Relaxed crystal structures

Ag8Al7MoF32 (P-1), relaxed in r2SCAN:
{"group": "P-1", "cell": {"a": 10.023, "b": 9.924, "c": 9.159, "alpha": 122.01, "beta": 56.16, "gamma": 89.44}, "sites": [["Mo", "1a", 0, 0, 0], ["Al", "1e", 0.5, 0.5, 0], ["Al", "1d", 0.5, 0, 0], ["Al", "1c", 0, 0.5, 0], ["Al", "2i", 0.2602, 0.7398, -0.0109], ["Al", "2i", 0.2509, 0.2589, 0.0093], ["Ag", "2i", -0.0274, 0.2778, 0.4954], ["Ag", "2i", 0.4797, 0.7799, 0.4794], ["Ag", "2i", 0.2881, 0.4634, 0.4927], ["Ag", "2i", 0.795, -0.0459, 0.4874], ["F", "2i", 0.221, 0.8295, 0.8793], ["F", "2i", 0.6893, 0.3554, 0.9147], ["F", "2i", 0.3879, 0.0702, 0.933], ["F", "2i", 0.8901, 0.5597, 0.9218], ["F", "2i", 0.0583, 0.2099, 0.1207], ["F", "2i", 0.5652, 0.6809, 0.0882], ["F", "2i", 0.4388, 0.8133, -0.0635], ["F", "2i", 0.9267, 0.3226, -0.0453], ["F", "2i", 0.8411, 0.0934, 0.3276], ["F", "2i", 0.3614, 0.5782, 0.282], ["F", "2i", 0.1686, 0.3968, 0.2922], ["F", "2i", 0.6689, 0.8837, 0.2727], ["F", "2i", 0.3015, 0.1376, 0.291], ["F", "2i", 0.8038, 0.6451, 0.292], ["F", "2i", 0.1082, 0.9407, 0.2742], ["F", "2i", 0.5937, 0.4624, 0.2951]]}

Ag7MgAl7TcF32 (P1), relaxed in r2SCAN:
{"group": "P1", "cell": {"a": 10.105, "b": 10.11, "c": 7.921, "alpha": 119.39, "beta": 61.34, "gamma": 90.7}, "sites": [["Tc", "1a", 0.3253, 0.4263, 0.4643], ["Mg", "1a", 0.252, 0.2482, -0.0072], ["Al", "1a", -0.005, 0.0033, 0.0085], ["Al", "1a", 0.5076, 0.4961, -0.0138], ["Al", "1a", 0.5029, -0.0032, -0.007], ["Al", "1a", -0.0011, 0.5025, 0.0008], ["Al", "1a", 0.2491, 0.752, 0.0036], ["Al", "1a", 0.7536, 0.2476, -0.0102], ["Al", "1a", 0.7499, 0.7498, -0.0009], ["Ag", "1a", -0.0713, 0.3256, 0.5264], ["Ag", "1a", 1.0744, 0.6721, 0.4547], ["Ag", "1a", 0.4188, 0.8379, 0.5495], ["Ag", "1a", 0.5758, 0.1679, 0.4705], ["Ag", "1a", 0.681, 0.5709, 0.5226], ["Ag", "1a", 0.8231, -0.072, 0.47], ["Ag", "1a", 0.1762, 1.0704, 0.5331], ["F", "1a", 0.142, 0.8995, 1.0115], ["F", "1a", 0.8466, 0.1068, 0.0071], ["F", "1a", 0.6593, 0.3927, 0.979], ["F", "1a", 0.3568, 0.6025, -0.0056], ["F", "1a", 0.3632, 0.0863, 0.9803], ["F", "1a", 0.6411, 0.9032, 0.0149], ["F", "1a", 0.8585, 0.5962, 0.9825], ["F", "1a", 0.1378, 0.4144, 0.0164], ["F", "1a", 0.0686, 0.1697, 0.0739], ["F", "1a", 0.9133, 0.8352, 0.9499], ["F", "1a", 0.5848, 0.6656, 0.0508], ["F", "1a", 0.4339, 0.3308, 0.9251], ["F", "1a", 0.3761, 0.8735, 0.0572], ["F", "1a", 0.6318, 0.1194, 0.9291], ["F", "1a", 0.8745, 0.3758, 0.0537], ["F", "1a", 0.1255, 0.6269, 0.9377], ["F", "1a", 0.8598, 0.0906, 0.3105], ["F", "1a", 0.1261, 0.9061, 0.7048], ["F", "1a", 0.3811, 0.5808, 0.2936], ["F", "1a", 0.6379, 0.4125, 0.6838], ["F", "1a", 0.1698, 0.3944, 0.3322], ["F", "1a", 0.8394, 0.6241, 0.696], ["F", "1a", 0.6625, 0.8727, 0.301], ["F", "1a", 0.3462, 0.107, 0.6601], ["F", "1a", 0.4066, 0.1507, 0.2959], ["F", "1a", 0.6026, 0.8506, 0.6935], ["F", "1a", 0.8967, 0.6463, 0.3011], ["F", "1a", 0.1054, 0.3651, 0.692], ["F", "1a", 0.1156, 0.8408, 0.3025], ["F", "1a", 0.895, 0.1513, 0.6905], ["F", "1a", 0.6021, 0.3507, 0.2936], ["F", "1a", 0.3798, 0.6496, 0.6942]]}

RbAg7Al7MoF32 (P1), relaxed in r2SCAN:
{"group": "P1", "cell": {"a": 10.078, "b": 9.968, "c": 8.985, "alpha": 121.31, "beta": 57.54, "gamma": 89.5}, "sites": [["Mo", "1a", 0.0001, 0.0004, 0.0005], ["Rb", "1a", 0.9751, 0.2787, 0.5183], ["Al", "1a", 0.4978, 0.5009, 0.0011], ["Al", "1a", 0.5009, 0.0007, 0.0014], ["Al", "1a", 0, 0.4999, -0.0017], ["Al", "1a", 0.2593, 0.739, 0.9898], ["Al", "1a", 0.7417, 0.2593, 0.0089], ["Al", "1a", 0.2515, 0.2601, 0.0092], ["Al", "1a", 0.7454, 0.7458, 0.9959], ["Ag", "1a", 0.0287, 0.7163, 0.5016], ["Ag", "1a", 0.4784, 0.7741, 0.4781], ["Ag", "1a", 0.5261, 0.2206, 0.5181], ["Ag", "1a", 0.3082, 0.4518, 0.474], ["Ag", "1a", 0.6927, 0.555, 0.5286], ["Ag", "1a", 0.8127, 0.9347, 0.4662], ["Ag", "1a", 0.2205, 0.0396, 0.5117], ["F", "1a", 0.2145, 0.8361, 0.8874], ["F", "1a", 0.7872, 0.1657, 0.1131], ["F", "1a", 0.6794, 0.3617, 0.9247], ["F", "1a", 0.3137, 0.6387, 0.0812], ["F", "1a", 0.3781, 0.0805, 0.9507], ["F", "1a", 0.6186, 0.9288, 0.0631], ["F", "1a", 0.8795, 0.5702, 0.9357], ["F", "1a", 0.1184, 0.432, 0.063], ["F", "1a", 0.0677, 0.2037, 0.1093], ["F", "1a", 0.9318, 0.799, 0.8957], ["F", "1a", 0.5698, 0.6762, 0.0768], ["F", "1a", 0.4299, 0.3238, 0.9196], ["F", "1a", 0.4326, 0.8181, 0.9442], ["F", "1a", 0.5675, 0.1831, 0.059], ["F", "1a", 0.923, 0.3264, 0.9538], ["F", "1a", 0.0776, 0.6726, 0.0388], ["F", "1a", 0.8401, 0.0864, 0.3225], ["F", "1a", 0.1538, 0.9025, 0.6713], ["F", "1a", 0.371, 0.5804, 0.2833], ["F", "1a", 0.6247, 0.4248, 0.7209], ["F", "1a", 0.1727, 0.4011, 0.2908], ["F", "1a", 0.8241, 0.6193, 0.714], ["F", "1a", 0.6626, 0.8784, 0.2802], ["F", "1a", 0.3331, 0.1195, 0.7253], ["F", "1a", 0.3226, 0.1271, 0.2879], ["F", "1a", 0.6814, 0.8706, 0.7154], ["F", "1a", 0.8197, 0.6363, 0.2862], ["F", "1a", 0.1785, 0.3635, 0.7098], ["F", "1a", 0.1169, 0.9256, 0.2704], ["F", "1a", 0.8851, 0.0705, 0.728], ["F", "1a", 0.6056, 0.4528, 0.2889], ["F", "1a", 0.3959, 0.5472, 0.7103]]}

Ag8InAl6TcF32 (P-1), relaxed in r2SCAN:
{"group": "P-1", "cell": {"a": 10.19, "b": 9.979, "c": 9.217, "alpha": 121.43, "beta": 55.18, "gamma": 89.38}, "sites": [["Tc", "1a", 0, 0, 0], ["In", "1e", 0.5, 0.5, 0], ["Al", "1d", 0.5, 0, 0], ["Al", "1c", 0, 0.5, 0], ["Al", "2i", 0.2482, 0.7517, 0.0006], ["Al", "2i", 0.2486, 0.2477, -0.0017], ["Ag", "2i", 0.9835, 0.2822, 0.4863], ["Ag", "2i", 0.4819, 0.7809, 0.4904], ["Ag", "2i", 0.2912, 0.4595, 0.4943], ["Ag", "2i", 0.794, 0.9566, 0.49], ["F", "2i", 0.2214, 0.8298, 0.8766], ["F", "2i", 0.7247, 0.3274, 0.8759], ["F", "2i", 0.3843, 0.0665, 0.9348], ["F", "2i", 0.8847, 0.5681, 0.9365], ["F", "2i", 0.0531, 0.2095, 0.1213], ["F", "2i", 0.5578, 0.7105, 0.1235], ["F", "2i", 0.4316, 0.8192, 0.9497], ["F", "2i", 0.9333, 0.318, 0.948], ["F", "2i", 0.8441, 0.0848, 0.3137], ["F", "2i", 0.3361, 0.5885, 0.3266], ["F", "2i", 0.1701, 0.3917, 0.2775], ["F", "2i", 0.672, 0.8957, 0.2815], ["F", "2i", 0.3042, 0.1402, 0.2938], ["F", "2i", 0.8037, 0.6399, 0.294], ["F", "2i", 0.095, 0.9572, 0.2803], ["F", "2i", 0.5973, 0.4543, 0.2783]]}

Ag8CdAl6TcF32 (P-1), relaxed in r2SCAN:
{"group": "P-1", "cell": {"a": 10.198, "b": 9.986, "c": 9.311, "alpha": 120.98, "beta": 54.56, "gamma": 89.5}, "sites": [["Tc", "1a", 0, 0, 0], ["Cd", "1e", 0.5, 0.5, 0], ["Al", "1d", 0.5, 0, 0], ["Al", "1c", 0, 0.5, 0], ["Al", "2i", 0.237, 0.7597, 0.0236], ["Al", "2i", 0.2628, 0.2375, 0.9775], ["Ag", "2i", 0.9778, 0.2957, 0.5008], ["Ag", "2i", 0.4882, 0.7561, 0.4645], ["Ag", "2i", 0.2926, 0.4512, 0.4819], ["Ag", "2i", 0.7797, 0.9673, 0.5075], ["F", "2i", 0.2059, 0.8448, 0.8984], ["F", "2i", 0.7464, 0.3133, 0.8486], ["F", "2i", 0.3866, 0.0598, 0.9293], ["F", "2i", 0.8739, 0.58, 0.9568], ["F", "2i", 0.0592, 0.1938, 0.1038], ["F", "2i", 0.5408, 0.7323, 0.1506], ["F", "2i", 0.4212, 0.8278, 0.9675], ["F", "2i", 0.9428, 0.3115, 0.9356], ["F", "2i", 0.8437, 0.0821, 0.3047], ["F", "2i", 0.3241, 0.595, 0.3501], ["F", "2i", 0.1709, 0.3812, 0.2596], ["F", "2i", 0.6689, 0.9063, 0.291], ["F", "2i", 0.3033, 0.1457, 0.2934], ["F", "2i", 0.805, 0.6301, 0.2938], ["F", "2i", 0.0806, 0.9686, 0.2919], ["F", "2i", 0.6076, 0.4366, 0.259]]}

Ag8Al6RhHfF32 (P-1), relaxed in r2SCAN:
{"group": "P-1", "cell": {"a": 7.228, "b": 14.383, "c": 9.855, "alpha": 36.56, "beta": 83.83, "gamma": 87.08}, "sites": [["Rh", "1a", 0, 0, 0], ["Hf", "1c", 0, 0.5, 0], ["Al", "1d", 0.5, 0, 0], ["Al", "1e", 0.5, 0.5, 0], ["Al", "2i", -0.0288, 0.2459, 0.0084], ["Al", "2i", 0.4694, 0.2527, 0.0011], ["Ag", "2i", 0.2156, 0.8983, 0.4369], ["Ag", "2i", 0.2934, 0.3485, 0.5478], ["Ag", "2i", 0.2875, 0.1024, 0.5397], ["Ag", "2i", 0.2262, 0.6184, 0.4445], ["F", "2i", 0.3075, 0.0421, 0.8633], ["F", "2i", 0.2737, 0.5514, 0.8801], ["F", "2i", 0.2138, 0.25, 1.0511], ["F", "2i", 0.2732, 0.7413, 1.0517], ["F", "2i", 1.0093, 0.0717, 0.1189], ["F", "2i", 1.0534, 0.5707, 0.1049], ["F", "2i", 0.4338, 0.1552, 0.9517], ["F", "2i", 0.4909, 0.6577, 0.9389], ["F", "2i", -0.0078, 0.7845, 0.3359], ["F", "2i", 0.0486, 0.2857, 0.2985], ["F", "2i", -0.1194, 0.1323, 0.284], ["F", "2i", -0.0478, 0.6315, 0.2757], ["F", "2i", 0.4682, 0.0686, 0.2957], ["F", "2i", 0.5335, 0.5619, 0.2943], ["F", "2i", 0.3692, 0.849, 0.2764], ["F", "2i", 0.3845, 0.3717, 0.2735]]}

Ag7Al7TcHF32 (P1), relaxed in r2SCAN:
{"group": "P1", "cell": {"a": 10.13, "b": 10.106, "c": 9.392, "alpha": 112.5, "beta": 47.82, "gamma": 89.08}, "sites": [["Tc", "1a", 0.0078, -0.0084, -0.0089], ["H", "1a", 0.9327, -0.0208, 0.3094], ["Al", "1a", 0.4923, 0.5042, 0.0087], ["Al", "1a", 0.5039, -0.0024, -0.007], ["Al", "1a", -0.0028, 0.4998, 0.0022], ["Al", "1a", 0.275, 0.7325, 0.9655], ["Al", "1a", 0.7317, 0.2591, 0.0251], ["Al", "1a", 0.2571, 0.2537, -0.0022], ["Al", "1a", 0.7433, 0.7437, 1.0002], ["Ag", "1a", 0.9613, 0.2381, 0.5298], ["Ag", "1a", 0.031, 0.8241, 0.536], ["Ag", "1a", 0.4816, 0.6729, 0.4395], ["Ag", "1a", 0.5272, 0.3234, 0.5504], ["Ag", "1a", 0.2051, 0.424, 0.4699], ["Ag", "1a", 0.8, 0.5908, 0.5274], ["Ag", "1a", 0.3062, 0.0773, 0.5274], ["F", "1a", 0.2393, 0.842, 0.8714], ["F", "1a", 0.776, 0.1433, 0.1093], ["F", "1a", 0.67, 0.3844, 0.9627], ["F", "1a", 0.3112, 0.6279, 0.0621], ["F", "1a", 0.3792, 0.0889, 0.9583], ["F", "1a", 0.6224, 0.9109, 0.0402], ["F", "1a", 0.8772, 0.5784, 0.9521], ["F", "1a", 0.1185, 0.4177, 0.048], ["F", "1a", 0.0908, 0.1643, 0.0266], ["F", "1a", 0.9182, 0.8233, 0.9622], ["F", "1a", 0.5818, 0.6551, 0.0247], ["F", "1a", 0.408, 0.3506, 0.9861], ["F", "1a", 0.4133, 0.8412, 0.9765], ["F", "1a", 0.5845, 0.1578, 0.0246], ["F", "1a", 0.8816, 0.358, 1.0238], ["F", "1a", 0.1235, 0.6347, -0.031], ["F", "1a", 0.8476, 0.0631, 0.3283], ["F", "1a", 0.1743, 0.9061, 0.6658], ["F", "1a", 0.3198, 0.5915, 0.3063], ["F", "1a", 0.6667, 0.4156, 0.7097], ["F", "1a", 0.0886, 0.3509, 0.298], ["F", "1a", 0.9075, 0.6458, 0.7015], ["F", "1a", 0.5838, 0.842, 0.2934], ["F", "1a", 0.4131, 0.1651, 0.7056], ["F", "1a", 0.292, 0.1102, 0.294], ["F", "1a", 0.7172, 0.8838, 0.7005], ["F", "1a", 0.7992, 0.6308, 0.2948], ["F", "1a", 0.1958, 0.3648, 0.7033], ["F", "1a", 0.0547, 0.8858, 0.2613], ["F", "1a", 0.9368, 0.1233, 0.7303], ["F", "1a", 0.5246, 0.3977, 0.32], ["F", "1a", 0.4836, 0.5907, 0.678]]}

Ag8Al7TcF32 (P-1), relaxed in r2SCAN:
{"group": "P-1", "cell": {"a": 7.962, "b": 9.346, "c": 9.406, "alpha": 98.95, "beta": 109.29, "gamma": 108.43}, "sites": [["Ag", "2i", 0.1402, 0.9312, 0.6776], ["Ag", "2i", 0.1411, 0.4247, 0.1706], ["Ag", "2i", 0.3709, 0.8273, 0.0745], ["Ag", "2i", 0.3732, 0.3248, 0.5797], ["Al", "1a", 0, 0, 0], ["Al", "1e", 0.5, 0.5, 0], ["Al", "1f", 0.5, 0, 0.5], ["Al", "2i", 0.004, 0.7494, 0.2421], ["Al", "2i", 0.4897, 0.2456, 0.2473], ["Tc", "1g", 0, 0.5, 0.5], ["F", "2i", 0.0297, 0.4275, 0.6966], ["F", "2i", 0.031, 0.9188, 0.1668], ["F", "2i", 0.0712, 0.1657, 0.6205], ["F", "2i", 0.081, 0.6639, 0.1056], ["F", "2i", 0.0853, 0.8732, 0.9107], ["F", "2i", 0.0866, 0.352, 0.4027], ["F", "2i", 0.2444, 0.1494, 0.1014], ["F", "2i", 0.2506, 0.3516, 0.9018], ["F", "2i", 0.2565, 0.8449, 0.3877], ["F", "2i", 0.2714, 0.668, 0.6008], ["F", "2i", 0.4161, 0.0865, 0.6293], ["F", "2i", 0.4245, 0.3852, 0.3437], ["F", "2i", 0.431, 0.1181, 0.3703], ["F", "2i", 0.4334, 0.5998, 0.1346], ["F", "2i", 0.4419, 0.8901, 0.8498], ["F", "2i", 0.4443, 0.6224, 0.8701]]}

Ag8InAl6MoF32 (P-1), relaxed in r2SCAN:
{"group": "P-1", "cell": {"a": 10.249, "b": 9.953, "c": 9.253, "alpha": 120.57, "beta": 54.56, "gamma": 89.26}, "sites": [["Mo", "1a", 0, 0, 0], ["In", "1e", 0.5, 0.5, 0], ["Al", "1d", 0.5, 0, 0], ["Al", "1c", 0, 0.5, 0], ["Al", "2i", 0.2482, 0.7515, 0.0016], ["Al", "2i", 0.2491, 0.2493, -0.0002], ["Ag", "2i", 0.9818, 0.2797, 0.4859], ["Ag", "2i", 0.4826, 0.779, 0.4865], ["Ag", "2i", 0.2934, 0.4535, 0.4888], ["Ag", "2i", 0.7905, 0.956, 0.4883], ["F", "2i", 0.2223, 0.8319, 0.8776], ["F", "2i", 0.7261, 0.3285, 0.8751], ["F", "2i", 0.3843, 0.0694, 0.9385], ["F", "2i", 0.8863, 0.5693, 0.9367], ["F", "2i", 0.056, 0.2055, 0.1206], ["F", "2i", 0.5583, 0.7075, 0.1217], ["F", "2i", 0.4304, 0.8206, 0.9516], ["F", "2i", 0.9324, 0.3193, 0.95], ["F", "2i", 0.8312, 0.0912, 0.3271], ["F", "2i", 0.335, 0.5825, 0.3231], ["F", "2i", 0.1672, 0.3909, 0.2777], ["F", "2i", 0.6702, 0.8924, 0.2776], ["F", "2i", 0.304, 0.138, 0.2939], ["F", "2i", 0.8027, 0.6386, 0.2932], ["F", "2i", 0.0925, 0.9549, 0.2775], ["F", "2i", 0.5963, 0.4513, 0.2755]]}

Ag8InAl6MoF32 (P-1), relaxed in r2SCANh:
{"group": "P-1", "cell": {"a": 10.241, "b": 9.939, "c": 9.263, "alpha": 120.56, "beta": 54.46, "gamma": 89.3}, "sites": [["Mo", "1a", 0, 0, 0], ["In", "1e", 0.5, 0.5, 0], ["Al", "1d", 0.5, 0, 0], ["Al", "1c", 0, 0.5, 0], ["Al", "2i", 0.2484, 0.7513, 0.0013], ["Al", "2i", 0.2492, 0.2493, -0.0002], ["Ag", "2i", 0.9819, 0.2783, 0.4843], ["Ag", "2i", 0.4826, 0.7777, 0.4848], ["Ag", "2i", 0.292, 0.4534, 0.4883], ["Ag", "2i", 0.7895, 0.9554, 0.4874], ["F", "2i", 0.2214, 0.8322, 0.8792], ["F", "2i", 0.7248, 0.3291, 0.8771], ["F", "2i", 0.3844, 0.0706, 0.9397], ["F", "2i", 0.8863, 0.5706, 0.9381], ["F", "2i", 0.057, 0.2045, 0.1194], ["F", "2i", 0.5591, 0.7064, 0.1205], ["F", "2i", 0.4298, 0.8213, 0.9517], ["F", "2i", 0.9316, 0.3202, 0.9504], ["F", "2i", 0.8313, 0.091, 0.3264], ["F", "2i", 0.3349, 0.5826, 0.3222], ["F", "2i", 0.1665, 0.3914, 0.2771], ["F", "2i", 0.6692, 0.8928, 0.277], ["F", "2i", 0.3042, 0.1378, 0.2933], ["F", "2i", 0.8031, 0.6384, 0.2928], ["F", "2i", 0.0921, 0.9538, 0.277], ["F", "2i", 0.5957, 0.4506, 0.2754]]}

Ag7MgAl7RuF32 (P1), relaxed in r2SCAN:
{"group": "P1", "cell": {"a": 10.087, "b": 10.096, "c": 7.913, "alpha": 119.39, "beta": 61.38, "gamma": 90.78}, "sites": [["Ru", "1a", 0.333, 0.4178, 0.4471], ["Mg", "1a", 0.2524, 0.2489, 0.9928], ["Al", "1a", 0.995, 0.0045, 0.01], ["Al", "1a", 0.5078, 0.4949, 0.984], ["Al", "1a", 0.504, 0.9962, 0.99], ["Al", "1a", 0.9991, 0.5043, 0.0022], ["Al", "1a", 0.2475, 0.752, 0.0048], ["Al", "1a", 0.7545, 0.2466, 0.9864], ["Al", "1a", 0.7499, 0.7491, 0.9985], ["Ag", "1a", 0.9298, 0.3266, 0.5285], ["Ag", "1a", 0.0719, 0.6758, 0.4573], ["Ag", "1a", 0.4177, 0.8353, 0.5485], ["Ag", "1a", 0.5771, 0.1661, 0.4703], ["Ag", "1a", 0.6761, 0.5723, 0.525], ["Ag", "1a", 0.8266, 0.9241, 0.4653], ["Ag", "1a", 0.1767, 0.0748, 0.5341], ["F", "1a", 0.1434, 0.9017, 0.0118], ["F", "1a", 0.8454, 0.1083, 0.0098], ["F", "1a", 0.6616, 0.3905, 0.9725], ["F", "1a", 0.3549, 0.6029, 0.9975], ["F", "1a", 0.3619, 0.0881, 0.9835], ["F", "1a", 0.6419, 0.9019, 0.0117], ["F", "1a", 0.8572, 0.5951, 0.9826], ["F", "1a", 0.1374, 0.4161, 0.0193], ["F", "1a", 0.0674, 0.1726, 0.0782], ["F", "1a", 0.9132, 0.8357, 0.9501], ["F", "1a", 0.5836, 0.6655, 0.0519], ["F", "1a", 0.4355, 0.3286, 0.9182], ["F", "1a", 0.3788, 0.8711, 0.0513], ["F", "1a", 0.6342, 0.117, 0.9238], ["F", "1a", 0.8768, 0.3736, 0.048], ["F", "1a", 0.1131, 0.6392, 0.9621], ["F", "1a", 0.8602, 0.0906, 0.3117], ["F", "1a", 0.1255, 0.9085, 0.7066], ["F", "1a", 0.3829, 0.5749, 0.2911], ["F", "1a", 0.6373, 0.4139, 0.6821], ["F", "1a", 0.1731, 0.3981, 0.3346], ["F", "1a", 0.8394, 0.6229, 0.6954], ["F", "1a", 0.6622, 0.8724, 0.3003], ["F", "1a", 0.3457, 0.1059, 0.6604], ["F", "1a", 0.4098, 0.1515, 0.294], ["F", "1a", 0.6012, 0.8512, 0.6906], ["F", "1a", 0.8917, 0.6435, 0.3058], ["F", "1a", 0.1119, 0.3707, 0.6909], ["F", "1a", 0.1185, 0.8459, 0.307], ["F", "1a", 0.8968, 0.1495, 0.6872], ["F", "1a", 0.5998, 0.3511, 0.291], ["F", "1a", 0.3736, 0.6437, 0.6933]]}
